Relaxed surfaces of Sr2Zn3Ge (Fmmm)

Miller indices refer to the conventional cell with roughly a = 8.7 Å, b = 15.1 Å, c = 9.0 Å. A slab's termination, or an adsorbate's site, needn't be the most stable one. Unless it was free, the lattice is the bulk crystal's, which may come from another functional.

A (111) slab (4 Ge, 8 Sr and 12 Zn atoms), relaxed in r2SCAN+rVV10 with the first 12 atoms held:
24
Lattice="6.177 0 0 2.9596 8.2231 0 0 0 24.9095" pbc="T T F"
Ge 3.217 1.178 10.54
Zn 7.756 5.326 10.524
Sr 6.306 2.375 11.025
Sr 4.638 6.463 11.081
Zn 3.217 3.521 11.489
Zn 7.756 7.668 11.472
Zn 0.258 0.07 13.421
Zn 4.856 4.147 13.437
Sr 7.973 5.351 13.828
Sr 3.346 1.217 13.885
Ge 6.435 2.413 14.369
Zn 4.856 6.488 14.385
Zn 6.425 2.418 7.822
Zn 4.805 6.504 7.921
Sr 7.85 7.703 8.1
Sr 3.282 3.552 8.197
Zn 1.771 0.627 8.506
Ge 6.387 4.751 8.483
Zn 1.704 2.964 16.404
Ge 6.225 7.063 16.426
Sr 0.193 0.039 16.713
Sr 4.762 4.112 16.81
Zn 7.806 5.31 16.988
Zn 3.227 1.173 17.087

A (021) slab (8 Ge, 16 Sr and 24 Zn atoms), relaxed in r2SCAN+rVV10 with the first 24 atoms held:
48
Lattice="8.9159 0 0 -4.458 11.4553 0 0 0 24.9327" pbc="T T F"
Zn 4.458 5.239 10.545
Ge 0 5.275 10.585
Zn -2.27 10.984 10.564
Zn 2.27 10.984 10.564
Sr 2.229 2.82 11.044
Sr 6.687 2.82 11.044
Sr 0 8.611 10.987
Sr 4.458 8.484 11.1
Ge 0 0.365 11.503
Zn 4.458 0.401 11.543
Zn -2.188 6.111 11.523
Zn 2.188 6.111 11.523
Zn 0 2.047 13.39
Ge 4.458 2.083 13.43
Zn -2.188 7.792 13.409
Zn 2.188 7.792 13.409
Sr 4.458 5.419 13.832
Sr 0 5.292 13.945
Sr -2.229 11.083 13.889
Sr 2.229 11.083 13.889
Ge 0 8.628 14.348
Zn 2.27 2.919 14.368
Zn 6.646 2.919 14.368
Zn 4.458 8.664 14.388
Zn 2.248 2.83 7.926
Zn 6.668 2.83 7.926
Ge 4.458 8.522 7.865
Zn 0 8.615 7.908
Sr -2.319 6.133 8.13
Sr 2.319 6.133 8.13
Sr 0 0.378 8.159
Sr 4.458 0.347 8.314
Zn 0 3.749 8.508
Ge 4.458 3.684 8.547
Zn -2.313 9.375 8.587
Zn 2.313 9.375 8.587
Zn 2.313 4.528 16.346
Zn 6.603 4.528 16.346
Zn 0 10.154 16.425
Ge 4.458 10.218 16.385
Sr 0 2.101 16.619
Sr 4.458 2.07 16.774
Sr -2.319 7.77 16.802
Sr 2.319 7.77 16.802
Zn 0 5.288 17.025
Zn -2.248 11.073 17.006
Zn 2.248 11.073 17.006
Ge 4.458 5.381 17.068

A (111) slab (4 Ge, 8 Sr and 12 Zn atoms), relaxed in r2SCAN+rVV10 with the first 12 atoms held:
24
Lattice="6.177 0 0 2.9596 8.2231 0 0 0 24.9817" pbc="T T F"
Zn 5.113 1.831 10.613
Zn 3.475 5.977 10.596
Sr 2.054 3.035 11.004
Sr 6.564 7.124 11.061
Ge 0.515 0.097 11.545
Zn 5.113 4.172 11.561
Zn 2.094 0.694 13.421
Ge 6.692 4.769 13.437
Sr 3.604 5.966 13.921
Sr 5.154 1.831 13.978
Zn 2.094 3.036 14.369
Zn 6.692 7.113 14.385
Ge 6.473 7.086 7.842
Zn 1.969 3.011 7.953
Sr 4.98 4.229 8.229
Sr 3.44 8.22 8.161
Zn 3.582 1.17 8.581
Zn 8.011 5.401 8.625
Zn 3.626 3.696 16.401
Zn 8.333 7.689 16.357
Sr 2.228 0.637 16.752
Sr 6.728 4.869 16.821
Zn 5.239 1.855 17.029
Ge 3.694 6.003 17.139

A (153) slab (12 Ge, 24 Sr and 36 Zn atoms), relaxed in r2SCAN+rVV10 with the first 24 atoms held:
72
Lattice="12.2922 0 0 4.4674 11.6583 0 0 0 26.9339" pbc="T T F"
Zn 6.499 0.816 11.755
Zn 0.354 0.864 11.763
Sr 3.436 2.101 11.946
Sr 9.523 2.093 12.007
Zn 6.488 3.413 12.111
Ge 12.632 3.364 12.101
Zn 6.468 8.419 12.796
Ge 12.616 8.468 12.805
Sr 15.725 9.739 12.9
Sr 9.52 9.731 12.96
Zn 12.602 10.968 13.143
Zn 6.457 11.016 13.151
Zn 1.908 4.417 13.783
Zn 8.055 4.465 13.791
Sr 4.932 5.693 14.034
Sr 11.137 5.702 13.974
Ge 8.041 6.965 14.129
Zn 14.189 7.014 14.138
Ge 3.558 0.41 14.832
Zn 9.702 0.361 14.823
Sr 6.667 1.682 14.927
Sr 12.754 1.673 14.988
Zn 3.544 2.911 15.171
Zn 9.691 2.958 15.179
Sr 4.178 6.515 7.817
Sr 10.482 6.563 7.897
Zn 7.202 5.177 8.371
Zn 13.436 5.233 8.381
Ge 13.393 7.648 8.565
Zn 7.208 7.633 8.691
Sr 6.364 2.206 8.772
Sr 12.436 2.303 8.776
Ge 9.389 1.294 8.911
Zn 3.269 1.189 8.987
Zn 3.138 3.702 8.973
Zn 9.34 3.735 9.101
Zn 15.392 8.878 9.71
Zn 9.255 8.873 9.759
Sr 12.398 10.291 9.784
Sr 6.179 10.218 10.06
Ge 9.326 11.325 10.096
Zn 15.422 11.435 10.095
Ge 5.135 4.782 10.391
Zn 11.334 4.853 10.443
Zn 5.149 7.362 10.793
Zn 11.405 7.439 10.777
Sr 8.247 6.105 11.126
Sr 14.392 6.093 11.175
Sr 6.266 9.34 15.759
Sr 12.41 9.328 15.808
Zn 3.217 8.071 16.141
Zn 9.252 7.993 16.156
Zn 9.323 10.58 16.491
Ge 15.522 10.651 16.543
Zn 5.236 3.998 16.838
Ge 11.331 4.108 16.838
Sr 2.186 5.214 16.873
Sr 8.259 5.142 17.15
Zn 5.265 6.555 17.224
Zn 11.402 6.56 17.175
Zn 6.85 0.04 17.833
Zn 12.921 2.586 17.947
Zn 0.76 0.073 17.961
Ge 6.801 2.48 18.023
Sr 3.754 1.472 18.157
Sr 9.826 1.569 18.162
Zn 13.449 7.8 18.243
Ge 7.265 7.785 18.369
Zn 7.221 10.2 18.553
Zn 13.456 10.255 18.563
Sr 10.175 8.87 19.037
Sr 4.187 8.918 19.117

A (313) slab (12 Ge, 24 Sr and 36 Zn atoms), relaxed in r2SCAN+rVV10 with the first 32 atoms held:
72
Lattice="6.177 0 0 2.9596 23.0737 0 0 0 28.9332" pbc="T T F"
Sr 3.346 10.505 11.918
Sr 7.973 22.05 11.857
Zn 1.896 0.216 12.115
Zn 6.435 11.731 12.084
Zn 1.837 5.274 12.74
Zn 6.435 16.833 12.772
Sr 3.346 18.059 12.938
Sr 4.896 6.514 12.998
Zn 1.837 7.778 13.078
Ge 6.435 19.338 13.11
Ge 3.475 1.259 13.784
Zn 1.896 12.82 13.816
Sr 5.014 14.084 13.896
Sr 0.387 2.539 13.957
Zn 3.475 3.765 14.122
Zn 8.073 15.324 14.154
Zn 3.475 8.866 14.811
Zn 8.014 20.381 14.779
Sr 6.564 10.092 14.976
Sr 4.896 21.621 15.037
Ge 3.475 11.372 15.149
Zn 8.014 22.885 15.117
Ge 3.475 16.367 15.823
Zn 5.113 4.854 15.855
Sr 2.054 6.117 15.935
Sr 6.564 17.646 15.996
Zn 5.113 7.357 16.193
Zn 3.475 18.872 16.161
Zn 0.515 0.9 16.85
Zn 5.054 12.415 16.818
Sr 3.604 2.126 17.015
Sr 1.936 13.655 17.076
Sr 4.78 14.922 7.774
Zn 7.758 13.642 7.903
Zn 7.759 16.13 8.297
Zn 3.371 9.807 8.808
Sr 6.429 10.901 8.835
Ge 3.374 12.248 8.895
Ge 3.394 17.227 9.564
Sr 1.881 6.98 9.788
Zn 5.01 5.782 9.921
Zn 4.918 8.203 9.892
Sr 6.426 18.54 9.918
Zn 3.381 19.598 10.194
Zn 4.945 13.243 10.63
Zn 0.456 1.795 10.89
Sr 3.491 2.981 10.948
Ge 6.592 4.228 10.916
Sr 7.965 14.472 11.024
Zn 4.961 15.773 10.952
Ge 6.424 9.209 11.691
Zn 4.857 20.867 11.783
Zn 5.052 14.838 17.15
Ge 0.526 3.422 17.242
Sr 8.121 21.232 17.909
Ge 6.535 8.404 18.017
Sr 3.459 9.65 17.985
Zn 6.494 10.836 18.044
Zn 4.949 19.932 17.982
Zn 4.964 22.462 18.303
Zn 6.529 16.106 18.739
Zn 2.032 4.428 19.042
Zn 1.94 6.849 19.013
Sr 3.484 17.165 19.015
Sr 5.069 5.651 19.145
Ge 6.516 18.478 19.369
Ge 3.576 0.383 20.038
Sr 0.521 1.73 20.098
Zn 3.579 2.825 20.125
Zn 8.328 19.575 20.636
Zn 8.329 22.062 21.03
Sr 5.13 20.783 21.159

A (115) slab (14 Ge, 28 Sr and 42 Zn atoms), relaxed in r2SCAN+rVV10 with the first 36 atoms held:
84
Lattice="8.8301 0 0 2.4232 19.7099 0 0 0 26.5231" pbc="T T F"
Zn 4.472 3.416 11.039
Zn 8.844 3.394 11.044
Sr 6.752 12.642 11.092
Sr 2.337 12.661 11.175
Zn 2.195 2.149 11.321
Ge 6.655 2.17 11.316
Ge 4.598 19.395 11.868
Zn 9.058 19.416 11.863
Sr 8.916 8.904 12.009
Sr 4.501 8.923 12.092
Zn 6.781 18.149 12.145
Zn 2.409 18.171 12.14
Zn 2.394 15.613 12.709
Zn 6.766 15.591 12.714
Sr 2.251 5.129 12.761
Sr 6.666 5.148 12.844
Zn 8.947 14.346 12.99
Ge 4.577 14.366 12.986
Zn 4.557 11.903 13.533
Ge 8.927 11.883 13.538
Sr 4.415 1.391 13.679
Sr 8.83 1.41 13.762
Zn 2.28 10.636 13.814
Zn 6.738 10.658 13.81
Zn 2.265 8.078 14.383
Zn 6.723 8.1 14.378
Sr 9.003 17.326 14.431
Sr 4.588 17.345 14.514
Zn 4.446 6.833 14.66
Ge 8.905 6.854 14.655
Ge 4.426 4.37 15.207
Zn 8.886 4.39 15.202
Sr 2.337 13.588 15.349
Sr 6.752 13.607 15.432
Zn 2.236 3.145 15.479
Zn 6.608 3.124 15.484
Zn 4.633 18.084 7.711
Zn 8.976 18.111 7.78
Sr 4.502 8.106 7.994
Sr 8.89 8.119 8.014
Zn 2.385 17.195 8.047
Ge 6.807 17.221 8.176
Zn 6.769 14.798 8.592
Sr 6.653 4.275 8.812
Ge 2.336 14.858 8.789
Sr 2.253 4.282 8.877
Zn 4.475 13.493 8.856
Zn 9.048 13.521 8.897
Zn 4.512 10.999 9.441
Zn 8.947 11.024 9.403
Sr 8.836 0.389 9.478
Sr 4.384 0.407 9.554
Ge 2.304 9.736 9.6
Zn 6.705 9.768 9.676
Zn 2.283 7.218 10.148
Ge 6.68 7.223 10.185
Zn 8.872 5.941 10.407
Sr 4.602 16.409 10.424
Zn 4.472 5.971 10.472
Sr 8.976 16.444 10.492
Sr 4.528 9.806 16.032
Zn 2.208 0.599 16.116
Zn 6.609 0.568 16.051
Sr 8.902 9.84 16.1
Ge 6.824 19.026 16.338
Zn 2.391 19.031 16.375
Zn 6.799 16.481 16.847
Ge 2.37 16.513 16.923
Sr 6.697 6.132 16.969
Sr 2.244 6.15 17.045
Zn 4.557 15.225 17.12
Zn 8.991 15.25 17.082
Sr 8.828 2.257 17.646
Zn 4.456 12.728 17.626
Sr 4.428 2.264 17.711
Ge 2.338 11.391 17.734
Zn 9.029 12.756 17.667
Zn 6.735 11.451 17.932
Ge 6.697 9.028 18.347
Zn 2.289 9.054 18.476
Sr 4.614 18.13 18.509
Sr 9.001 18.144 18.529
Zn 4.528 8.138 18.743
Zn 8.871 8.165 18.812

A (153) slab (12 Ge, 24 Sr and 36 Zn atoms), relaxed in r2SCAN+rVV10 with the first 24 atoms held:
72
Lattice="12.2922 0 0 4.4674 11.6583 0 0 0 26.8807" pbc="T T F"
Zn 4.716 5.675 11.755
Ge 10.865 5.724 11.764
Sr 7.768 6.987 11.92
Sr 13.974 6.995 11.859
Zn 10.85 8.224 12.103
Zn 4.706 8.272 12.111
Zn 12.448 1.673 12.742
Zn 6.303 1.721 12.75
Sr 9.385 2.958 12.933
Sr 3.18 2.95 12.994
Ge 6.289 4.221 13.089
Zn 12.437 4.27 13.098
Ge 6.273 9.325 13.792
Zn 12.417 9.276 13.783
Sr 9.382 10.596 13.887
Sr 15.469 10.587 13.947
Zn 1.792 0.167 14.13
Zn 7.939 0.215 14.138
Zn 7.857 5.273 14.77
Zn 14.004 5.321 14.778
Sr 4.794 6.559 14.961
Sr 10.881 6.55 15.022
Ge 13.99 7.822 15.116
Zn 7.846 7.87 15.125
Ge 12.215 10.14 7.745
Sr 9.252 11.332 7.825
Sr 15.299 11.45 7.786
Zn 5.949 10.128 7.944
Zn 1.714 0.991 8.157
Zn 7.88 0.818 8.308
Sr 10.783 7.475 8.774
Zn 13.887 6.209 8.879
Zn 7.731 6.269 8.927
Ge 7.756 8.741 8.898
Sr 4.614 7.406 8.966
Zn 13.808 8.777 8.968
Ge 3.308 2.129 9.631
Zn 9.355 2.192 9.702
Sr 6.344 3.398 9.83
Sr 12.421 3.371 9.9
Zn 3.215 4.574 10.006
Zn 9.371 4.655 10.006
Zn 15.486 9.759 10.643
Zn 9.303 9.73 10.671
Ge 10.919 0.623 10.961
Zn 4.817 0.654 11.017
Sr 6.221 11.015 10.973
Sr 12.293 10.983 11.064
Sr 12.561 2.562 15.817
Zn 3.278 1.233 15.864
Ge 9.468 1.264 15.919
Sr 6.342 2.53 15.908
Zn 3.259 3.816 16.21
Zn 9.368 3.786 16.238
Zn 15.483 8.89 16.875
Zn 9.347 8.972 16.874
Sr 12.433 10.174 16.98
Sr 6.218 10.147 17.051
Ge 9.255 11.417 17.25
Zn 15.499 11.354 17.179
Zn 11.046 4.768 17.913
Sr 7.949 6.14 17.915
Ge 4.806 4.805 17.982
Zn 4.831 7.277 17.954
Zn 10.967 7.337 18.002
Sr 14.072 6.071 18.107
Zn 12.507 1.069 18.573
Zn 6.381 0.896 18.723
Zn 6.613 3.418 18.937
Sr 9.555 2.096 19.094
Sr 3.31 2.214 19.055
Ge 12.639 3.405 19.136

A (001) slab (6 Ge, 12 Sr and 18 Zn atoms), relaxed in r2SCAN+rVV10 with the first 12 atoms held:
36
Lattice="8.8301 0 0 -4.3288 7.6962 0 0 0 26.1743" pbc="T T F"
Sr 2.251 3.848 11.976
Sr 0 0 12.146
Sr 4.415 0 12.061
Sr -2.164 3.848 12.061
Zn 2.236 1.322 14.199
Zn 6.608 1.299 14.199
Zn 0.056 2.597 14.199
Ge 4.426 2.576 14.199
Ge 0.075 5.12 14.199
Zn 4.446 5.099 14.199
Zn -2.107 6.397 14.199
Zn 2.265 6.374 14.199
Sr 0 0 7.903
Sr 4.415 0 7.91
Sr -2.164 3.848 7.91
Sr 2.251 3.848 7.952
Zn 4.456 2.558 9.847
Zn 0.046 5.138 9.847
Zn 2.212 1.271 9.89
Zn 0.024 2.551 9.89
Zn 4.478 5.145 9.89
Zn 2.289 6.425 9.89
Ge 6.645 1.278 9.954
Ge -2.143 6.418 9.954
Sr 0 0 16.229
Sr 4.415 0 16.305
Sr -2.164 3.848 16.305
Sr 2.251 3.848 16.465
Ge 6.653 1.273 18.241
Ge -2.152 6.423 18.241
Zn 2.223 1.198 18.428
Zn -0.045 2.525 18.428
Zn 4.546 5.172 18.428
Zn 2.279 6.498 18.428
Zn 4.503 2.531 18.474
Zn -0.001 5.165 18.474

A (113) slab (8 Ge, 16 Sr and 24 Zn atoms), relaxed in r2SCAN+rVV10 with the first 20 atoms held:
48
Lattice="8.8301 0 0 -2.0781 12.3107 0 0 0 25.1895" pbc="T T F"
Sr 0.086 9.445 10.59
Sr 4.501 9.474 10.67
Zn 2.195 2.658 10.824
Ge 6.655 2.678 10.816
Ge 2.175 0.292 11.7
Zn 6.635 0.312 11.693
Sr 2.251 5.807 11.847
Sr 6.666 5.836 11.926
Zn 2.28 11.406 12.143
Zn 6.738 11.427 12.136
Zn 6.723 8.969 13.046
Zn 2.265 8.948 13.054
Sr 4.415 2.228 13.263
Sr 0 2.257 13.343
Ge 0.075 7.772 13.489
Zn 4.446 7.752 13.497
Zn 0.056 5.406 14.366
Ge 4.426 5.386 14.373
Sr 4.501 10.9 14.52
Sr 0.086 10.93 14.6
Zn 0.134 10.646 7.673
Zn 4.489 10.73 7.755
Sr 6.638 4.479 8.034
Sr 2.245 4.491 8.122
Zn 6.713 9.854 8.119
Ge 2.315 9.936 8.285
Zn 2.286 7.606 8.992
Ge 6.673 7.568 9.063
Sr 0.012 0.645 9.217
Sr 4.39 0.68 9.31
Zn 0.012 6.352 9.398
Zn 4.492 6.356 9.458
Zn 0.019 3.817 10.24
Zn 4.447 3.821 10.262
Zn 2.231 4.246 14.949
Zn 6.633 4.243 14.927
Zn 6.589 1.707 15.732
Zn 2.238 1.712 15.792
Sr 6.691 7.383 15.879
Sr 2.239 7.418 15.972
Ge 4.408 0.496 16.126
Zn -0.035 0.458 16.198
Ge 6.687 10.438 16.905
Sr 0.005 3.572 17.067
Zn 2.289 10.521 17.07
Sr 4.443 3.585 17.156
Zn 4.514 9.645 17.435
Zn 0.039 9.729 17.517

A (012) slab (12 Ge, 24 Sr and 36 Zn atoms), relaxed in r2SCAN+rVV10 with the first 27 atoms held:
72
Lattice="8.9159 0 0 -4.458 15.8326 0 0 0 27.4913" pbc="T T F"
Zn 2.27 4.968 11.558
Zn 6.646 4.968 11.558
Sr 0 14.123 11.817
Sr 4.458 14.078 11.981
Zn 2.27 7.401 12.24
Zn 6.646 7.401 12.24
Ge 4.458 8.611 12.579
Zn 0 8.662 12.594
Sr 2.229 1.937 12.928
Sr 6.687 1.937 12.928
Zn 4.458 11.045 13.262
Ge 0 11.097 13.277
Zn -2.188 12.307 13.616
Zn 2.188 12.307 13.616
Sr 0 5.63 13.875
Sr 4.458 5.584 14.039
Zn -2.188 14.739 14.298
Zn 2.188 14.739 14.298
Ge 4.458 0.117 14.638
Zn 0 0.169 14.652
Sr -2.229 9.276 14.986
Sr 2.229 9.276 14.986
Ge 0 2.603 15.335
Zn 4.458 2.551 15.32
Zn 2.188 3.813 15.674
Zn 6.728 3.813 15.674
Sr 4.458 12.969 15.934
Sr 4.458 15.121 7.872
Sr 0 15.106 7.987
Zn -2.195 8.885 8.213
Zn 2.195 8.885 8.213
Zn 4.458 9.822 8.446
Ge 0 9.71 8.632
Sr 2.202 3.029 8.929
Sr 6.714 3.029 8.929
Zn 0 12.094 9.102
Ge 4.458 12.184 9.186
Zn -2.27 13.39 9.458
Zn 2.27 13.39 9.458
Sr 4.458 6.85 9.835
Sr 0 6.782 9.977
Zn 2.218 0.052 10.091
Zn 6.698 0.052 10.091
Zn 4.458 1.295 10.442
Ge 0 1.228 10.54
Sr -2.249 10.462 10.936
Sr 2.249 10.462 10.936
Zn 0 3.756 11.137
Ge 4.458 3.753 11.137
Sr 0 12.934 16.149
Zn 2.205 6.245 16.439
Zn 6.711 6.245 16.439
Zn 4.458 7.462 16.823
Ge 0 7.458 16.863
Sr 2.23 0.767 16.971
Sr 6.686 0.767 16.971
Ge 4.458 9.99 17.415
Zn 0 10.001 17.48
Zn -2.254 11.22 17.649
Zn 2.254 11.22 17.649
Sr 4.458 4.44 17.966
Sr 0 4.356 18.109
Zn -2.321 13.648 18.378
Zn 2.321 13.648 18.378
Ge 4.458 14.928 18.558
Zn 0 14.897 18.795
Sr -2.253 8.3 18.961
Sr 2.253 8.3 18.961
Ge 4.458 1.512 19.224
Zn 0 1.402 19.437
Zn 2.268 2.335 19.704
Zn 6.648 2.335 19.704

A (001) slab (12 Ge, 24 Sr and 36 Zn atoms), relaxed in r2SCAN+rVV10 with the first 32 atoms held:
72
Lattice="8.8301 0 0 -0.1725 15.3925 0 0 0 28.2271" pbc="T T F"
Sr 6.579 3.848 11.976
Sr 2.078 11.544 11.976
Sr 0 0 12.146
Sr 4.415 0 12.061
Sr 2.164 3.848 12.061
Sr -0.086 7.696 12.061
Sr 4.329 7.696 12.146
Sr 6.493 11.544 12.061
Zn 2.222 1.299 14.199
Zn 6.594 1.322 14.199
Ge 4.404 2.576 14.199
Zn 8.774 2.597 14.199
Zn 4.384 5.099 14.199
Ge 8.755 5.12 14.199
Zn 2.107 6.397 14.199
Zn 6.565 6.374 14.199
Zn 2.092 9.018 14.199
Zn 6.55 8.996 14.199
Ge -0.097 10.272 14.199
Zn 4.273 10.294 14.199
Zn -0.117 12.795 14.199
Ge 4.253 12.817 14.199
Zn 2.064 14.071 14.199
Zn 6.436 14.093 14.199
Sr 0 0 16.251
Sr 4.415 0 16.336
Sr 2.164 3.848 16.336
Sr -0.086 7.696 16.336
Sr 4.329 7.696 16.251
Sr 6.493 11.544 16.336
Sr 6.579 3.848 16.422
Sr 2.078 11.544 16.422
Sr 0.007 0.004 7.902
Sr 4.412 0.001 7.888
Sr 2.164 3.884 7.924
Sr 6.495 11.506 7.926
Sr 6.572 3.861 7.985
Sr -0.085 7.697 7.965
Sr 2.086 11.533 7.985
Zn 4.371 2.558 9.809
Zn -0.049 5.138 9.823
Zn 8.706 10.255 9.823
Zn 4.288 12.836 9.812
Ge 2.177 1.282 9.944
Zn 6.613 1.271 9.888
Zn -0.029 2.554 9.887
Zn 4.328 5.193 9.938
Zn 6.505 6.463 9.937
Zn 2.152 8.929 9.942
Ge 6.506 8.963 9.938
Zn 4.329 10.199 9.942
Zn -0.142 12.84 9.889
Zn 2.047 14.122 9.893
Ge 6.484 14.113 9.917
Ge 2.146 6.426 9.953
Ge 2.173 1.26 18.281
Ge 2.157 6.438 18.28
Ge 6.495 8.973 18.27
Ge 6.492 14.112 18.275
Zn 6.61 1.204 18.422
Zn 0.041 2.524 18.427
Zn 4.288 5.17 18.426
Zn 6.55 6.491 18.42
Zn 4.328 2.53 18.473
Zn 0.002 5.166 18.475
Zn 4.374 10.214 18.545
Zn 2.104 8.886 18.559
Zn 8.622 10.201 18.575
Zn 4.364 12.886 18.574
Zn 8.612 12.875 18.552
Zn 2.051 14.203 18.56
Sr 2.078 11.544 20.327

A (115) slab (14 Ge, 28 Sr and 42 Zn atoms), relaxed in r2SCAN+rVV10 with the first 36 atoms held:
84
Lattice="8.8301 0 0 2.4232 19.7099 0 0 0 26.5442" pbc="T T F"
Zn 4.557 11.903 11.039
Ge 8.927 11.883 11.044
Sr 4.415 1.391 11.185
Sr 8.83 1.41 11.268
Zn 2.28 10.636 11.321
Zn 6.738 10.658 11.316
Zn 2.265 8.078 11.889
Zn 6.723 8.1 11.884
Sr 9.003 17.326 11.937
Sr 4.588 17.345 12.02
Zn 4.446 6.833 12.166
Ge 8.905 6.854 12.161
Ge 4.426 4.37 12.713
Zn 8.886 4.39 12.709
Sr 2.337 13.588 12.855
Sr 6.752 13.607 12.938
Zn 2.236 3.145 12.985
Zn 6.608 3.124 12.99
Zn 2.222 0.587 13.554
Zn 6.594 0.565 13.559
Sr 4.501 9.813 13.606
Sr 8.916 9.832 13.689
Zn 2.368 19.03 13.836
Ge 6.827 19.051 13.831
Ge 2.348 16.567 14.383
Zn 6.808 16.587 14.378
Sr 6.666 6.075 14.524
Sr 2.251 6.094 14.607
Zn 4.53 15.321 14.66
Zn 8.988 15.342 14.655
Zn 4.515 12.762 15.228
Zn 8.974 12.784 15.224
Sr 8.83 2.3 15.276
Sr 4.415 2.319 15.359
Ge 2.326 11.538 15.5
Zn 6.696 11.517 15.505
Zn 2.259 6.757 7.745
Zn 8.661 5.942 7.966
Zn 4.644 5.982 8.032
Ge 6.649 7.313 8.034
Sr 4.575 16.56 7.96
Sr 9 16.566 8.053
Zn 4.485 3.44 8.561
Zn 8.807 3.436 8.62
Sr 2.356 12.732 8.837
Sr 6.721 12.699 8.794
Zn 2.218 2.121 8.902
Ge 6.656 2.246 9.044
Zn 9.042 19.521 9.381
Ge 4.597 19.402 9.473
Sr 8.9 8.844 9.56
Sr 4.499 8.911 9.632
Zn 2.415 18.217 9.645
Zn 6.778 18.22 9.602
Zn 2.373 15.635 10.099
Zn 6.775 15.627 10.102
Sr 2.25 5.098 10.297
Sr 6.666 5.134 10.441
Zn 8.957 14.387 10.429
Ge 4.572 14.427 10.519
Ge 6.681 8.993 16.026
Zn 2.297 9.034 16.115
Sr 4.588 18.286 16.103
Sr 9.003 18.322 16.247
Zn 4.479 7.793 16.442
Zn 8.88 7.786 16.445
Zn 4.475 5.2 16.942
Zn 8.838 5.203 16.9
Sr 6.755 14.509 16.912
Sr 2.353 14.576 16.984
Ge 6.656 4.018 17.071
Zn 2.211 3.899 17.163
Ge 2.174 1.464 17.5
Zn 6.612 1.589 17.643
Sr 8.897 10.688 17.707
Sr 4.533 10.721 17.75
Zn 8.853 0.274 17.924
Zn 4.345 0.27 17.983
Sr 2.254 6.854 18.491
Ge 4.604 16.107 18.51
Zn 6.61 17.439 18.512
Sr 6.678 6.86 18.584
Zn 2.592 17.478 18.578
Zn 8.995 16.663 18.8

A (135) slab (14 Ge, 28 Sr and 42 Zn atoms), relaxed in r2SCAN+rVV10 with the first 32 atoms held:
84
Lattice="12.4849 0 0 -4.8974 14.5936 0 0 0 26.5506" pbc="T T F"
Sr 7.134 2.29 11.202
Sr 4.656 9.577 11.282
Zn 1.618 3.18 11.67
Zn 0.797 5.669 11.675
Zn -0.786 10.468 11.686
Zn -1.607 12.957 11.691
Sr 7.84 6.56 12.079
Sr 5.362 13.847 12.159
Ge 4.834 0.202 12.484
Zn 4.039 2.596 12.487
Zn 2.339 7.506 12.468
Ge 1.544 9.901 12.471
Sr 8.604 10.849 12.797
Sr 11.023 3.543 12.877
Zn 5.581 4.434 13.28
Zn 4.76 6.923 13.286
Zn 3.088 11.739 13.265
Zn 2.267 14.228 13.27
Sr 1.722 0.526 13.674
Sr -0.756 7.813 13.753
Zn 8.706 1.472 14.063
Ge 7.911 3.867 14.066
Ge 6.304 8.761 14.079
Zn 5.509 11.156 14.082
Sr 2.486 4.815 14.392
Sr 0.008 12.102 14.471
Zn 11.128 0.889 14.88
Zn 9.455 5.705 14.86
Zn 8.634 8.194 14.865
Zn 7.051 12.993 14.875
Sr 5.611 1.779 15.348
Sr 3.192 9.085 15.269
Zn 2.745 5.838 7.814
Ge 2.827 3.462 7.941
Sr 9.053 6.936 8.236
Sr 6.769 14.365 8.227
Zn 6.612 1.216 8.426
Zn 5.181 3.3 8.458
Zn 3.883 7.907 8.47
Zn 3.601 10.365 8.457
Sr -0.028 3.946 8.974
Sr -2.556 11.274 9.121
Zn 8.659 0.101 9.321
Ge 6.123 7.324 9.336
Ge 4.596 12.38 9.313
Zn 6.925 4.887 9.378
Sr 0.868 8.306 9.64
Sr 3.184 0.993 9.728
Zn 7.682 9.21 10.003
Zn 6.874 11.655 10.027
Zn 10.141 1.959 10.115
Zn 9.342 4.326 10.064
Sr 1.532 12.603 10.509
Sr 3.876 5.29 10.673
Ge -1.494 6.23 10.71
Zn -2.301 8.625 10.741
Zn -3.999 13.528 10.826
Ge 0.033 1.318 10.877
Ge 0.227 2.751 15.674
Zn -0.638 5.134 15.724
Zn -2.336 10.037 15.809
Ge -3.143 12.432 15.84
Sr 3.972 13.372 15.878
Sr 6.316 6.059 16.042
Zn 2.604 2.109 16.436
Zn 0.974 7.007 16.524
Zn 0.165 9.452 16.548
Zn -1.494 14.336 16.486
Sr 9.562 3.075 16.822
Sr 6.98 10.356 16.91
Zn 4.086 3.967 17.229
Ge 3.252 6.282 17.237
Ge 1.725 11.338 17.214
Zn 0.923 13.775 17.173
Sr -2.08 7.388 17.429
Sr 0.288 0.122 17.576
Zn 7.564 0.768 18.092
Zn 6.133 2.853 18.124
Zn 4.247 8.297 18.094
Zn 3.965 10.755 18.08
Sr 1.079 4.297 18.324
Sr -1.205 11.726 18.315
Ge 9.919 0.607 18.609
Zn 5.103 12.824 18.737
